Relaxed structures from a DFT study of gaseous Ir(O)H; name: hydridooxoiridium

They can include metastable forms and fragments. An ion may have rearranged or come apart. Learned potentials proposed many of the starting structures.

The neutral form of Ir(O)H (1 H, 1 Ir and 1 O atoms, triplet), relaxed in ωB97X-D3(BJ):
3
pbc="F F F"
Ir 0.307 0.552 0.219
O -1.24 -0.033 0.521
H 0.934 -0.519 -0.739

The cation of Ir(O)H (1 H, 1 Ir and 1 O atoms, charge +1, quartet), relaxed in ωB97X-D3(BJ):
3
pbc="F F F"
Ir 0.398 0.538 0.31
O -1.203 -0.015 0.434
H 0.805 -0.523 -0.744

The anion of Ir(O)H (1 H, 1 Ir and 1 O atoms, charge -1, doublet), relaxed in ωB97X-D3(BJ):
3
pbc="F F F"
Ir 0.256 0.435 0.126
O -1.338 0.136 0.691
H 1.082 -0.571 -0.817
